Relaxed structures from a DFT study of interstitial H in amorphous Sn-Zn oxide (Sn:Zn = 1:2)

They can include metastable forms and reference structures, such as a clean host or a free molecule. Learned potentials proposed many of the starting structures, and made any amorphous part.

A periodic cell (HO88Sn22Zn44, charge +1), relaxed in HSE06:
155
Lattice="12.6214 0 0 0 12.6214 0 0 0 12.6214" pbc="T T T"
Zn 8.286 5.698 0.141
Sn 7.515 2.4 0.191
Zn 11.954 2.099 0.329
O 3.76 3.397 0.401
O 1.252 5.414 0.531
O 11.663 6.828 0.493
Zn 1.826 3.552 0.635
Zn 10.837 8.594 0.733
Sn 4.866 8.836 0.657
Zn 10.052 0.11 0.821
Zn 5.2 0.481 0.846
O 3.242 9.876 0.914
O 11.116 3.696 1.006
O 9.215 11.025 0.996
O 8.236 4.083 1.079
O 4.506 6.928 1.214
O 7.598 7.144 1.177
Zn 1.484 9.067 1.268
O 8.94 1.608 1.438
Zn 0.281 11.632 1.409
Zn 12.125 5.257 1.589
Zn 2.675 6.319 1.577
O 11.734 0.572 1.699
O 6.056 2.217 1.751
O 12.306 9.733 1.773
Sn 4.617 3.567 2.191
O 0.982 2.777 2.264
Sn 9.657 3.339 2.341
O 4.714 12.246 2.443
O 10.194 8.251 2.538
O 5.748 8.945 2.453
O 1.833 7.706 2.613
O 3.085 4.806 2.659
O 5.928 4.927 2.771
Zn 8.804 6.998 2.77
O 1.38 12.476 2.823
Sn 5.708 6.936 2.854
Zn 9.065 11.062 2.851
O 9.9 5.309 3.246
Zn 3.256 0.497 3.27
Zn 7.071 1.448 3.269
Zn 5.115 10.602 3.305
Sn 12.575 1.287 3.401
O 0.167 5.221 3.496
O 7.701 12.198 3.46
O 3.696 2.449 3.607
Sn 11.583 9.141 3.639
O 10.9 2.424 3.73
O 8.256 3.029 3.843
Sn 1.789 3.828 3.791
O 7.325 6.804 4.044
O 10.449 10.669 4.064
O 3.307 10.085 4.152
O 4.287 7.074 4.283
Sn 2.57 8.291 4.344
Zn 1.504 11.189 4.328
Zn 7.13 4.558 4.369
O 0.714 9.415 4.519
Sn 11.275 5.737 4.593
O 1.049 2.27 4.793
O 12.464 0.033 5.119
O 6.26 1.242 5.148
Zn 9.537 2.146 5.097
O 11.127 7.663 5.117
O 5.81 10.781 5.133
O 2.804 12.514 5.171
Zn 4.637 2.282 5.443
Sn 7.207 12.138 5.376
O 5.492 4.145 5.504
O 2.271 4.735 5.45
Zn 3.968 5.608 5.545
Zn 10.804 11.701 5.662
O 9.184 0.298 5.759
Zn 4.012 11.092 5.813
Zn 7.424 7.337 5.894
O 2.643 7.872 6.249
Sn 1.439 0.904 6.303
O 7.812 5.335 6.28
O 11.106 5.078 6.402
O 8.739 8.743 6.374
O 3.14 2.122 6.765
O 9.554 2.822 6.93
O 11.235 10.245 6.932
Zn 1.819 3.639 6.99
Sn 10.575 8.372 7.12
O 6.289 8.166 7.274
Zn 4.359 8.42 7.331
O 7.521 11.492 7.254
O 0.497 2.258 7.44
Sn 6.179 4.525 7.38
Sn 9.367 4.744 7.545
O 4.503 5.622 7.499
O 3.86 10.297 7.515
O 1.399 11.954 7.524
Zn 8.896 0.951 7.564
Zn 1.522 8.347 7.747
O 12.299 7.571 7.847
Sn 7.595 9.566 7.878
Zn 11.362 2.444 8.011
Zn 12.282 5.56 8.053
O 5.775 2.8 8.178
O 1.512 5.042 8.243
O 9.701 6.667 8.209
Zn 12.483 10.918 8.212
Zn 4.107 1.905 8.441
O 10.531 0.843 8.747
O 7.748 4.494 8.752
O 3.235 7.743 8.813
O 4.42 0.065 8.925
O 10.9 4.208 8.923
O 9.387 9.079 8.944
Sn 2.853 11.35 8.878
Zn 6.325 12.258 8.866
Sn 3.131 5.781 9.073
O 1.368 9.815 9.07
O 7.752 1.014 9.153
H 12.029 7.456 9.385
O 6.641 10.384 9.387
Zn 7.06 2.813 9.693
O 1.691 0.128 10.031
O 11.71 10.92 10.045
O 3.418 2.845 10.059
O 4.707 5.373 10.198
Sn 9.476 7.322 10.169
O 11.661 7.202 10.285
Sn 9.447 0.762 10.38
Zn 9.973 10.266 10.477
Zn 9.94 4.031 10.597
O 1.989 6.343 10.633
Zn 5.859 6.759 10.583
Zn 2.859 8.411 10.634
Zn 5.394 9.873 10.621
O 3.518 10.433 10.588
O 7.522 7.542 10.671
Zn 0.508 9.92 10.896
O 8.786 11.652 10.914
Zn 12.539 12.506 10.913
Sn 2.543 1.5 11.138
O 8.944 2.52 11.169
Zn 4.614 3.816 11.334
O 9.463 5.685 11.285
O 4.707 8.155 11.375
O 6.456 3.377 11.451
O 11.011 0.772 11.718
O 9.716 8.717 11.733
Sn 0.442 6.672 11.753
O 0.985 2.355 11.956
O 1.249 8.497 11.969
Zn 2.87 11.294 12.272
O 0.9 11.356 12.258
O 3.574 0.451 12.399
O 6.8 0.561 12.376
Zn 7.837 8.558 12.42
O 6.4 9.929 12.446
Zn 7.659 11.479 12.528

A periodic cell (HO88Sn22Zn44, charge +1), relaxed in r2SCAN:
155
Lattice="12.6214 0 0 0 12.6214 0 0 0 12.6214" pbc="T T T"
Sn 7.502 2.373 0.191
Zn 8.191 5.688 0.178
Zn 11.911 2.1 0.302
O 3.74 3.416 0.395
O 1.224 5.364 0.504
Zn 1.794 3.517 0.635
O 11.716 6.896 0.587
Sn 4.891 8.807 0.648
Zn 10.855 8.637 0.73
Zn 10.056 0.106 0.871
Zn 5.221 0.425 0.888
O 3.238 9.837 0.87
O 9.243 11.008 0.941
O 11.106 3.706 0.976
O 8.19 4.066 1.096
O 4.508 6.9 1.22
O 7.554 7.178 1.159
Zn 1.449 9.061 1.193
Zn 0.312 11.653 1.413
O 8.919 1.586 1.483
Zn 2.671 6.275 1.479
Zn 12.1 5.278 1.597
O 11.747 0.592 1.695
O 12.303 9.758 1.74
O 6.04 2.183 1.765
Sn 4.614 3.562 2.202
O 0.997 2.8 2.28
Sn 9.649 3.361 2.336
O 1.824 7.679 2.505
O 10.038 8.446 2.498
O 5.725 8.95 2.478
O 4.693 12.205 2.473
O 3.108 4.852 2.697
Zn 8.798 7.045 2.744
O 5.934 4.925 2.804
Zn 9.058 10.979 2.808
O 1.403 12.501 2.829
Sn 5.69 6.938 2.89
O 9.905 5.36 3.166
Zn 3.266 0.517 3.283
Zn 7.122 1.421 3.256
Sn 12.584 1.321 3.405
Zn 5.134 10.589 3.359
O 7.669 12.116 3.42
O 0.171 5.248 3.492
O 3.687 2.458 3.637
Sn 11.555 9.172 3.605
O 10.913 2.478 3.734
Sn 1.776 3.886 3.816
O 8.259 3.033 3.855
O 10.494 10.765 4.015
O 7.337 6.819 4.052
Sn 2.52 8.283 4.239
O 3.313 10.061 4.211
O 4.258 7.096 4.342
Zn 7.151 4.556 4.386
O 0.724 9.451 4.449
Zn 1.486 11.23 4.359
Sn 11.248 5.725 4.596
O 1.025 2.339 4.828
O 11.101 7.683 5.025
O 12.495 0.061 5.122
O 6.27 1.215 5.125
Zn 9.565 2.194 5.114
O 5.813 10.759 5.21
O 2.825 12.544 5.19
Sn 7.249 12.113 5.37
Zn 4.654 2.246 5.462
O 5.503 4.114 5.508
O 2.238 4.848 5.496
Zn 4.057 5.523 5.503
Zn 10.817 11.749 5.644
O 9.202 0.327 5.703
Zn 4.012 11.118 5.83
Zn 7.5 7.318 5.91
H 1.883 6.59 6.014
O 2.13 7.542 6.073
Sn 1.451 0.964 6.327
O 7.814 5.324 6.271
O 8.79 8.753 6.339
O 11.065 5.034 6.374
O 3.123 2.218 6.761
O 11.237 10.306 6.894
O 9.539 2.788 6.957
Zn 1.724 3.738 7.044
Sn 10.639 8.391 7.088
O 7.65 11.503 7.268
Sn 6.189 4.527 7.408
O 6.425 8.104 7.37
O 3.622 10.158 7.414
Zn 8.905 0.91 7.546
O 0.502 2.294 7.5
Sn 9.396 4.735 7.549
O 4.495 5.624 7.479
O 1.374 11.984 7.519
O 12.345 7.608 7.686
Zn 4.651 8.595 7.707
Zn 1.507 8.38 7.806
Sn 7.728 9.564 7.919
Zn 11.354 2.457 8.043
O 5.776 2.777 8.179
O 9.718 6.665 8.194
Zn 12.444 10.969 8.203
O 1.476 5.157 8.3
Zn 4.086 1.922 8.427
Zn 12.232 5.818 8.55
O 10.538 0.812 8.734
O 3.234 7.777 8.748
O 4.41 0.034 8.757
O 7.755 4.489 8.771
Zn 6.329 12.269 8.8
O 9.486 9.091 8.94
Sn 2.821 11.347 8.865
O 10.872 4.176 8.975
O 7.736 1.005 9.138
Sn 3.169 5.795 9.098
O 1.33 9.855 9.082
O 6.432 10.345 9.201
Zn 7.062 2.803 9.697
O 1.721 0.148 10.035
O 11.706 10.983 10.048
O 3.44 2.871 10.06
O 4.818 5.387 10.159
Sn 9.606 7.246 10.179
O 11.68 6.747 10.251
Sn 9.436 0.71 10.368
Zn 5.985 6.769 10.535
Zn 10.009 10.258 10.492
Zn 9.911 4.004 10.636
O 7.599 7.644 10.582
O 3.54 10.42 10.564
O 2.142 6.389 10.737
Zn 2.871 8.388 10.665
Zn 5.432 9.886 10.662
O 8.701 11.576 10.812
Zn 0.464 9.932 10.888
Zn 12.571 12.545 10.93
Sn 2.579 1.516 11.163
O 8.926 2.47 11.189
Zn 4.621 3.87 11.344
O 9.322 5.627 11.314
O 4.754 8.13 11.347
O 6.441 3.361 11.451
O 10.989 0.731 11.73
Sn 0.411 6.636 11.722
O 9.803 8.692 11.706
O 1.19 8.504 11.915
O 0.965 2.312 11.957
Zn 2.887 11.28 12.256
O 0.92 11.366 12.258
O 3.614 0.43 12.407
O 6.786 0.525 12.376
Zn 7.895 8.552 12.369
O 6.433 9.92 12.436
Zn 7.683 11.471 12.511

A periodic cell (HO88Sn22Zn44, charge +1), relaxed in HSE06:
155
Lattice="12.6214 0 0 0 12.6214 0 0 0 12.6214" pbc="T T T"
Sn 7.503 2.376 0.201
Zn 8.213 5.676 0.176
Zn 11.921 2.105 0.312
O 3.757 3.43 0.421
O 1.236 5.366 0.484
Zn 1.812 3.517 0.64
O 11.741 6.889 0.576
Sn 4.902 8.796 0.649
Zn 10.863 8.614 0.731
Zn 10.059 0.124 0.862
Zn 5.208 0.453 0.885
O 3.255 9.82 0.851
O 11.103 3.703 0.995
O 9.237 11.033 0.962
O 8.194 4.061 1.101
O 7.576 7.177 1.137
O 4.519 6.903 1.232
Zn 1.454 9.056 1.185
Zn 0.302 11.655 1.414
O 8.925 1.604 1.476
Zn 2.677 6.266 1.491
Zn 12.115 5.27 1.587
O 11.751 0.597 1.701
O 12.308 9.757 1.747
O 6.041 2.204 1.773
Sn 4.612 3.567 2.219
O 0.992 2.811 2.287
Sn 9.649 3.358 2.34
O 1.842 7.684 2.505
O 10.072 8.41 2.503
O 5.717 8.939 2.476
O 4.684 12.211 2.463
O 3.094 4.839 2.708
Zn 8.78 7.05 2.736
O 5.909 4.937 2.823
Zn 9.052 11.003 2.822
O 1.391 12.51 2.831
Sn 5.663 6.943 2.912
O 9.893 5.356 3.173
Zn 3.259 0.519 3.284
Zn 7.109 1.433 3.272
Zn 5.124 10.593 3.348
Sn 12.586 1.325 3.403
O 7.678 12.14 3.448
O 0.155 5.249 3.502
O 3.695 2.46 3.636
Sn 11.555 9.174 3.599
O 10.909 2.459 3.725
Sn 1.757 3.894 3.818
O 8.264 3.038 3.854
O 7.316 6.834 4.047
O 10.487 10.746 4.021
Sn 2.508 8.29 4.234
O 3.304 10.053 4.212
O 4.238 7.099 4.349
Zn 7.149 4.56 4.387
O 0.719 9.451 4.426
Zn 1.476 11.237 4.357
Sn 11.232 5.749 4.58
O 1.038 2.331 4.813
O 11.116 7.693 5.024
O 12.49 0.073 5.118
O 6.272 1.219 5.148
Zn 9.564 2.185 5.111
O 5.806 10.786 5.19
O 2.812 12.542 5.189
Sn 7.24 12.123 5.379
Zn 4.647 2.252 5.462
O 5.505 4.116 5.519
O 2.231 4.842 5.493
Zn 4.05 5.517 5.515
Zn 10.813 11.74 5.641
O 9.191 0.323 5.728
Zn 4.008 11.117 5.823
Zn 7.498 7.323 5.911
H 1.872 6.585 5.985
O 2.096 7.538 6.044
Sn 1.449 0.962 6.318
O 11.022 5.054 6.341
O 7.801 5.331 6.281
O 8.801 8.74 6.356
O 3.117 2.201 6.767
O 9.54 2.807 6.948
O 11.241 10.295 6.899
Zn 1.727 3.727 7.046
Sn 10.641 8.39 7.093
O 7.622 11.474 7.252
Sn 6.192 4.518 7.405
O 6.424 8.133 7.359
O 3.631 10.171 7.417
O 0.492 2.287 7.47
Sn 9.393 4.747 7.54
O 4.513 5.618 7.492
O 1.383 12 7.522
Zn 8.907 0.948 7.556
O 12.331 7.604 7.692
Zn 4.642 8.596 7.689
Zn 1.498 8.369 7.801
Sn 7.734 9.559 7.919
Zn 11.353 2.469 8.037
O 5.769 2.787 8.184
O 9.722 6.663 8.206
Zn 12.453 10.971 8.202
O 1.497 5.14 8.312
Zn 4.09 1.908 8.432
Zn 12.241 5.816 8.568
O 7.758 4.477 8.749
O 3.234 7.767 8.73
O 4.41 0.018 8.757
O 10.53 0.839 8.752
Zn 6.335 12.249 8.799
O 9.48 9.085 8.935
Sn 2.822 11.347 8.857
O 10.867 4.186 8.957
O 7.739 0.996 9.142
Sn 3.174 5.8 9.097
O 1.341 9.858 9.066
O 6.484 10.337 9.236
Zn 7.061 2.798 9.698
O 1.719 0.132 10.036
O 11.711 10.977 10.045
O 3.444 2.834 10.079
O 4.792 5.387 10.175
Sn 9.613 7.242 10.18
O 11.687 6.738 10.265
Sn 9.434 0.723 10.374
Zn 5.977 6.764 10.542
Zn 10.007 10.258 10.48
O 3.54 10.416 10.547
Zn 9.902 4.005 10.617
O 7.611 7.613 10.575
O 2.131 6.404 10.713
Zn 2.881 8.384 10.658
Zn 5.433 9.891 10.666
O 8.732 11.598 10.839
Zn 0.489 9.942 10.876
Zn 12.558 12.534 10.934
Sn 2.564 1.494 11.158
O 8.921 2.47 11.187
Zn 4.622 3.848 11.348
O 9.338 5.629 11.306
O 4.76 8.131 11.353
O 6.445 3.348 11.459
O 10.989 0.751 11.726
Sn 0.424 6.642 11.718
O 9.815 8.684 11.692
O 1.192 8.502 11.908
O 0.982 2.307 11.968
Zn 2.892 11.271 12.247
Zn 7.898 8.539 12.348
O 0.924 11.367 12.261
O 3.611 0.427 12.389
O 6.796 0.535 12.402
O 6.434 9.908 12.441
Zn 7.681 11.471 12.517

A periodic cell (HO88Sn22Zn44, charge +1), relaxed in r2SCAN:
155
Lattice="12.6214 0 0 0 12.6214 0 0 0 12.6214" pbc="T T T"
Sn 7.529 2.373 0.19
Zn 8.224 5.691 0.166
O 3.702 3.264 0.323
Zn 11.959 2.1 0.384
O 1.176 5.412 0.528
O 11.632 6.909 0.576
Sn 4.863 8.831 0.6
Zn 1.756 3.581 0.691
Zn 10.803 8.679 0.726
O 3.218 9.864 0.848
Zn 10.059 0.104 0.859
Zn 5.283 0.383 0.899
O 9.245 11.005 0.945
O 11.12 3.71 0.998
O 8.215 4.072 1.09
O 4.509 6.896 1.117
O 7.551 7.168 1.155
Zn 1.469 9.051 1.24
Zn 0.303 11.653 1.446
O 8.933 1.588 1.492
Zn 2.677 6.303 1.483
Zn 12.06 5.314 1.623
O 11.728 0.568 1.745
O 6.056 2.161 1.749
O 12.315 9.754 1.751
Sn 4.592 3.493 2.158
O 0.97 2.739 2.3
Sn 9.66 3.36 2.348
O 5.72 8.935 2.418
O 3.032 4.738 2.532
O 1.85 7.68 2.542
O 10.022 8.483 2.5
O 4.705 12.214 2.489
O 5.912 4.874 2.71
Sn 5.745 6.897 2.756
Zn 8.832 7.039 2.752
Zn 9.075 10.978 2.816
O 1.386 12.462 2.883
O 9.954 5.365 3.144
Zn 3.26 0.47 3.331
Zn 7.132 1.422 3.259
Zn 5.159 10.573 3.323
O 7.696 12.126 3.435
Sn 12.565 1.282 3.46
O 0.192 5.227 3.498
O 3.682 2.426 3.633
Sn 11.568 9.159 3.613
O 10.904 2.461 3.766
Sn 1.79 3.826 3.812
O 8.253 3.051 3.857
O 7.336 6.767 4.007
O 10.523 10.767 4.022
O 3.327 10.093 4.143
O 4.302 7.013 4.179
Sn 2.621 8.268 4.26
Zn 7.095 4.56 4.353
Zn 1.489 11.159 4.375
O 0.734 9.367 4.504
Sn 11.278 5.708 4.605
O 1.038 2.282 4.854
O 11.023 7.666 4.995
O 6.258 1.224 5.117
Zn 9.535 2.193 5.127
O 12.485 0.021 5.203
O 5.823 10.737 5.173
O 2.79 12.478 5.246
Sn 7.227 12.118 5.376
Zn 4.653 2.289 5.472
O 5.474 4.156 5.494
O 2.284 4.749 5.469
Zn 3.964 5.664 5.568
O 9.193 0.317 5.731
Zn 10.789 11.721 5.677
Zn 4.02 11.046 5.824
Zn 7.407 7.34 5.861
O 2.791 7.83 6.169
O 7.797 5.351 6.262
O 8.714 8.751 6.337
Sn 1.44 0.907 6.372
O 11.039 4.983 6.358
O 3.133 2.149 6.795
O 11.23 10.256 6.903
O 9.528 2.793 6.971
Zn 1.731 3.714 7.022
Sn 10.572 8.354 7.048
O 6.284 8.156 7.286
O 7.591 11.502 7.275
Sn 6.185 4.553 7.378
Zn 4.371 8.44 7.383
O 0.518 2.26 7.527
Sn 9.371 4.749 7.534
O 4.472 5.602 7.519
O 12.298 7.47 7.518
Zn 1.511 8.067 7.537
Zn 8.934 0.919 7.562
O 3.807 10.325 7.566
O 1.395 11.897 7.645
Sn 7.621 9.553 7.904
Zn 11.36 2.487 8.018
O 5.824 2.797 8.153
O 9.692 6.678 8.175
Zn 12.434 10.899 8.228
O 1.456 5.118 8.299
Zn 4.109 2.042 8.467
Zn 12.211 5.767 8.542
O 10.589 0.831 8.733
O 7.752 4.532 8.771
O 3.173 7.727 8.767
O 4.566 0.199 8.936
O 9.456 9.102 8.914
Sn 2.996 11.593 8.882
Zn 6.446 12.304 8.888
O 10.874 4.204 8.967
Sn 3.131 5.754 9.138
O 0.881 9.286 9.105
O 7.814 1.059 9.163
H 0.164 8.624 9.175
O 6.588 10.409 9.367
Zn 7.092 2.842 9.686
O 1.84 0.285 10.072
O 3.438 2.982 10.069
O 11.759 11.066 10.074
O 4.789 5.435 10.208
O 11.692 6.887 10.189
Sn 9.584 7.291 10.157
Sn 9.515 0.764 10.387
Zn 10.026 10.291 10.421
Zn 5.933 6.84 10.508
Zn 5.3 9.877 10.541
O 3.346 10.41 10.482
Zn 9.925 4.038 10.638
O 7.578 7.642 10.573
Zn 2.754 8.364 10.601
O 2.066 6.364 10.754
O 8.788 11.637 10.835
Zn 0.041 0.056 10.905
Zn 0.387 10.005 11.069
O 8.968 2.508 11.212
Sn 2.695 1.636 11.282
O 9.372 5.674 11.311
O 4.663 8.19 11.29
Zn 4.666 3.923 11.366
O 6.467 3.367 11.452
Sn 0.351 6.658 11.735
O 9.777 8.741 11.682
O 11.051 0.777 11.752
O 0.996 2.313 12.005
O 1.151 8.518 11.961
Zn 2.872 11.306 12.245
Zn 7.855 8.571 12.343
O 0.92 11.465 12.28
O 3.718 0.383 12.366
O 6.832 0.522 12.37
O 6.391 9.934 12.378
Zn 7.696 11.443 12.465

A periodic cell (HO88Sn22Zn44, charge +1), relaxed in HSE06:
155
Lattice="12.6214 0 0 0 12.6214 0 0 0 12.6214" pbc="T T T"
Sn 7.526 2.381 0.201
Zn 8.226 5.68 0.162
Zn 11.963 2.101 0.387
O 3.729 3.285 0.359
O 1.198 5.406 0.508
O 11.666 6.892 0.57
Sn 4.867 8.827 0.601
Zn 1.788 3.573 0.694
Zn 10.818 8.64 0.731
O 3.228 9.854 0.827
Zn 10.056 0.121 0.856
Zn 5.253 0.426 0.89
O 11.116 3.704 1.016
O 9.229 11.03 0.965
O 8.22 4.069 1.095
O 4.521 6.905 1.125
O 7.558 7.162 1.155
Zn 1.472 9.044 1.237
Zn 0.29 11.652 1.446
O 8.934 1.606 1.486
Zn 2.688 6.294 1.496
Zn 12.087 5.294 1.615
O 11.73 0.574 1.748
O 6.057 2.183 1.76
O 12.322 9.751 1.762
Sn 4.596 3.509 2.176
O 0.968 2.752 2.305
Sn 9.659 3.357 2.352
O 5.715 8.935 2.411
O 1.871 7.684 2.544
O 10.06 8.443 2.509
O 4.694 12.225 2.474
O 3.031 4.737 2.557
O 5.901 4.891 2.722
Sn 5.74 6.908 2.764
Zn 8.825 7.034 2.751
Zn 9.07 10.996 2.831
O 1.374 12.472 2.88
O 9.944 5.355 3.161
Zn 3.252 0.478 3.326
Zn 7.12 1.433 3.273
Zn 5.154 10.586 3.312
Sn 12.567 1.288 3.454
O 0.181 5.225 3.512
O 7.706 12.146 3.465
O 3.69 2.433 3.63
Sn 11.573 9.157 3.614
O 10.901 2.444 3.754
Sn 1.779 3.831 3.814
O 8.259 3.055 3.856
O 7.325 6.781 4.004
O 10.517 10.742 4.029
O 3.323 10.091 4.136
O 4.301 7.022 4.175
Sn 2.628 8.276 4.252
Zn 7.098 4.567 4.354
Zn 1.488 11.162 4.364
O 0.736 9.365 4.484
Sn 11.267 5.723 4.596
O 1.047 2.276 4.838
O 11.052 7.671 5.004
O 6.261 1.227 5.139
Zn 9.539 2.186 5.123
O 12.477 0.037 5.193
O 5.817 10.769 5.158
O 2.776 12.48 5.241
Sn 7.222 12.13 5.387
Zn 4.647 2.298 5.47
O 5.482 4.158 5.504
O 2.291 4.734 5.464
Zn 3.964 5.662 5.567
Zn 10.787 11.713 5.672
O 9.184 0.316 5.755
Zn 4.018 11.056 5.813
Zn 7.411 7.341 5.864
O 2.784 7.829 6.148
O 11.012 5.013 6.34
O 7.793 5.357 6.274
Sn 1.434 0.908 6.357
O 8.729 8.735 6.354
O 3.127 2.133 6.798
O 11.223 10.245 6.913
O 9.539 2.814 6.961
Zn 1.739 3.704 7.023
Sn 10.575 8.349 7.056
O 6.29 8.179 7.276
O 7.574 11.474 7.26
Sn 6.191 4.551 7.375
Zn 4.372 8.452 7.37
O 0.51 2.253 7.499
Sn 9.374 4.76 7.529
O 4.495 5.607 7.525
O 12.294 7.484 7.542
Zn 1.514 8.072 7.522
O 3.78 10.326 7.548
Zn 8.942 0.961 7.571
O 1.398 11.913 7.641
Sn 7.628 9.547 7.9
Zn 11.363 2.499 8.023
O 5.815 2.815 8.163
O 9.702 6.677 8.191
Zn 12.44 10.898 8.225
O 1.478 5.106 8.308
Zn 4.117 2.024 8.464
Zn 12.222 5.773 8.563
O 10.579 0.859 8.761
O 7.758 4.521 8.752
O 3.179 7.726 8.753
O 4.557 0.174 8.916
O 9.438 9.089 8.918
Sn 2.99 11.584 8.867
Zn 6.447 12.285 8.874
O 10.869 4.212 8.958
Sn 3.139 5.769 9.127
H 0.179 8.635 9.147
O 0.894 9.295 9.097
O 7.809 1.05 9.163
O 6.596 10.39 9.359
Zn 7.089 2.842 9.69
O 1.82 0.254 10.064
O 3.443 2.934 10.085
O 11.749 11.043 10.069
O 4.761 5.428 10.218
O 11.694 6.874 10.21
Sn 9.589 7.284 10.165
Sn 9.499 0.773 10.394
Zn 10.005 10.287 10.42
Zn 5.918 6.832 10.52
O 3.351 10.415 10.464
Zn 9.915 4.039 10.626
O 7.585 7.602 10.587
Zn 2.765 8.361 10.594
Zn 5.309 9.884 10.551
O 2.057 6.375 10.726
Zn 0.007 0.028 10.903
O 8.795 11.652 10.855
Zn 0.4 9.999 11.057
O 8.957 2.507 11.209
Sn 2.658 1.602 11.256
O 9.385 5.675 11.312
O 4.668 8.193 11.296
Zn 4.66 3.895 11.366
O 6.472 3.367 11.462
O 11.038 0.788 11.748
Sn 0.369 6.657 11.732
O 9.784 8.729 11.681
O 1.005 2.315 12.01
O 1.154 8.511 11.958
Zn 2.865 11.299 12.232
O 3.694 0.389 12.348
Zn 7.855 8.554 12.339
O 0.913 11.457 12.278
O 6.831 0.539 12.392
O 6.392 9.922 12.383
Zn 7.684 11.452 12.478

A periodic cell (HO88Sn22Zn44, charge -1), relaxed in r2SCAN:
155
Lattice="12.6214 0 0 0 12.6214 0 0 0 12.6214" pbc="T T T"
Sn 7.526 2.343 0.168
Zn 8.177 5.678 0.172
Zn 11.951 2.115 0.311
O 3.746 3.402 0.391
Zn 1.8 3.58 0.628
O 1.201 5.411 0.573
O 11.689 6.94 0.584
Sn 4.858 8.81 0.635
Zn 10.902 8.765 0.635
Zn 10.089 0.097 0.816
Zn 5.247 0.42 0.871
O 3.254 9.887 0.94
O 11.116 3.714 0.977
O 9.249 11.024 0.97
O 8.199 4.046 1.069
O 4.482 6.903 1.213
O 7.493 7.137 1.168
Zn 1.5 9.04 1.262
Zn 0.35 11.667 1.391
O 8.953 1.582 1.455
Zn 12.06 5.322 1.6
Zn 2.646 6.317 1.554
O 11.762 0.59 1.688
O 6.056 2.182 1.746
O 12.453 9.827 1.897
Sn 4.623 3.557 2.192
O 1.002 2.779 2.264
Sn 9.653 3.355 2.324
O 10.138 8.444 2.432
O 5.74 8.951 2.444
O 4.723 12.235 2.471
O 1.834 7.691 2.636
O 3.107 4.827 2.671
Zn 8.842 7.1 2.704
O 5.958 4.912 2.775
Sn 5.736 6.933 2.837
Zn 9.085 11.028 2.824
O 1.417 12.5 2.845
O 9.919 5.365 3.127
Zn 3.276 0.506 3.292
Zn 7.09 1.433 3.267
Zn 5.094 10.576 3.309
Sn 12.587 1.301 3.404
O 7.698 12.166 3.433
O 0.16 5.224 3.488
O 3.703 2.446 3.624
Sn 11.593 9.167 3.636
O 10.902 2.449 3.728
O 8.253 3.04 3.843
Sn 1.78 3.862 3.796
O 7.382 6.839 4.015
O 10.466 10.721 4.059
O 3.3 10.093 4.166
O 4.323 7.082 4.297
Zn 1.495 11.186 4.34
Zn 7.131 4.565 4.389
Sn 2.561 8.284 4.377
Sn 11.245 5.731 4.582
O 0.718 9.41 4.611
O 1.037 2.305 4.814
O 11.042 7.675 5.024
O 12.479 0.044 5.125
O 6.255 1.225 5.135
Zn 9.543 2.164 5.096
O 5.796 10.753 5.137
O 2.834 12.527 5.188
Sn 7.214 12.103 5.367
Zn 4.637 2.276 5.465
O 5.47 4.14 5.499
O 2.253 4.775 5.468
Zn 3.962 5.627 5.553
O 9.181 0.307 5.731
Zn 10.804 11.738 5.665
Zn 4.004 11.077 5.841
Zn 7.426 7.356 5.879
Sn 1.457 0.928 6.322
O 11.026 4.988 6.331
O 7.774 5.346 6.259
O 2.683 7.873 6.291
O 8.741 8.752 6.373
O 3.116 2.19 6.77
O 9.49 2.793 6.927
O 11.248 10.283 6.878
Zn 1.692 3.725 7.001
Sn 10.602 8.397 7.114
O 6.298 8.151 7.293
O 7.54 11.472 7.259
Sn 6.154 4.529 7.391
Zn 4.367 8.389 7.364
Zn 8.867 0.934 7.548
O 0.487 2.265 7.47
Sn 9.366 4.738 7.515
O 4.466 5.628 7.501
O 3.873 10.277 7.544
O 1.42 11.929 7.496
O 12.335 7.59 7.642
Zn 1.494 8.355 7.774
Sn 7.649 9.529 7.949
Zn 11.344 2.486 8.002
O 5.772 2.764 8.151
O 9.701 6.652 8.168
Zn 12.489 10.92 8.178
O 1.421 5.098 8.292
Zn 4.076 1.922 8.438
Zn 12.227 5.836 8.586
O 10.52 0.868 8.694
O 7.735 4.473 8.746
O 3.207 7.736 8.848
Zn 6.308 12.25 8.826
O 4.42 0.078 8.892
O 10.848 4.184 8.946
O 9.494 9.08 8.941
Sn 2.841 11.343 8.899
Sn 3.09 5.757 9.114
O 1.343 9.818 9.148
O 7.745 0.971 9.156
O 6.647 10.406 9.401
Zn 7.062 2.773 9.67
O 11.69 11.107 9.922
O 1.736 0.198 9.986
O 3.425 2.883 10.056
O 4.752 5.341 10.152
Sn 9.53 7.235 10.152
O 11.637 6.768 10.264
Sn 9.489 0.68 10.353
Zn 5.879 6.755 10.444
O 7.488 7.603 10.43
Zn 9.882 3.989 10.598
Zn 2.829 8.434 10.644
Zn 5.396 9.837 10.593
Zn 10.13 10.177 10.601
O 3.553 10.448 10.606
O 2.051 6.235 10.753
O 8.842 11.554 10.887
Zn 12.595 12.556 10.869
Zn 0.339 9.929 10.999
Sn 2.587 1.52 11.168
O 8.936 2.442 11.168
Zn 4.624 3.845 11.345
O 9.244 5.596 11.267
O 4.714 8.122 11.345
O 6.44 3.313 11.431
O 11.042 0.773 11.716
Sn 0.394 6.669 11.742
O 9.569 8.576 11.706
O 0.991 2.36 11.955
O 1.329 8.47 11.964
H 11.58 9.707 12.014
O 0.967 11.447 12.234
Zn 7.736 8.475 12.282
Zn 2.906 11.291 12.282
O 3.626 0.451 12.42
O 6.816 0.491 12.373
O 6.392 9.915 12.421
Zn 7.701 11.412 12.483
